Relaxed crystal structures

LiScSe2 (I41/amd), relaxed in r2SCAN:
{"group": "I4_1/amd", "origin": 1, "cell": {"a": 5.42, "c": 11.156}, "sites": [["Sc", "4a", 0, 0, 0], ["Li", "4b", 0, 0, 0.5], ["Se", "8e", 0, 0, 0.2408]]}

LiScTe2 (I41/amd), relaxed in r2SCAN:
{"group": "I4_1/amd", "origin": 1, "cell": {"a": 5.883, "c": 12.041}, "sites": [["Sc", "4a", 0, 0, 0], ["Li", "4b", 0, 0, 0.5], ["Te", "8e", 0, 0, 0.2416]]}

LiScSe2 (P4/mmm), relaxed in r2SCAN:
{"group": "P4/mmm", "cell": {"a": 3.898, "c": 5.283}, "sites": [["Sc", "1a", 0, 0, 0], ["Li", "1d", 0.5, 0.5, 0.5], ["Se", "1c", 0.5, 0.5, 0], ["Se", "1b", 0, 0, 0.5]]}

LiScS2 (Cmmm), relaxed in r2SCAN:
{"group": "Cmmm", "cell": {"a": 16.004, "b": 5.145, "c": 5.16}, "sites": [["Sc", "2a", 0, 0, 0], ["Sc", "4h", 0.1679, 0, 0.5], ["Li", "2c", 0.5, 0, 0.5], ["Li", "4g", 0.3435, 0, 0], ["S", "2b", 0.5, 0, 0], ["S", "2d", 0, 0, 0.5], ["S", "4g", 0.16, 0, 0], ["S", "4h", 0.3259, 0, 0.5]]}

AgScS2 (Cmmm), relaxed in r2SCAN:
{"group": "Cmmm", "cell": {"a": 16.841, "b": 5.296, "c": 5.226}, "sites": [["Sc", "2a", 0, 0, 0], ["Sc", "4h", 0.1667, 0, 0.5], ["Ag", "2c", 0.5, 0, 0.5], ["Ag", "4g", 0.3394, 0, 0], ["S", "2b", 0.5, 0, 0], ["S", "2d", 0, 0, 0.5], ["S", "4g", 0.1516, 0, 0], ["S", "4h", 0.3153, 0, 0.5]]}

NaScTe2 (I41/amd), relaxed in r2SCAN:
{"group": "I4_1/amd", "origin": 1, "cell": {"a": 6.046, "c": 12.421}, "sites": [["Sc", "4a", 0, 0, 0], ["Na", "4b", 0, 0, 0.5], ["Te", "8e", 0, 0, 0.2327]]}
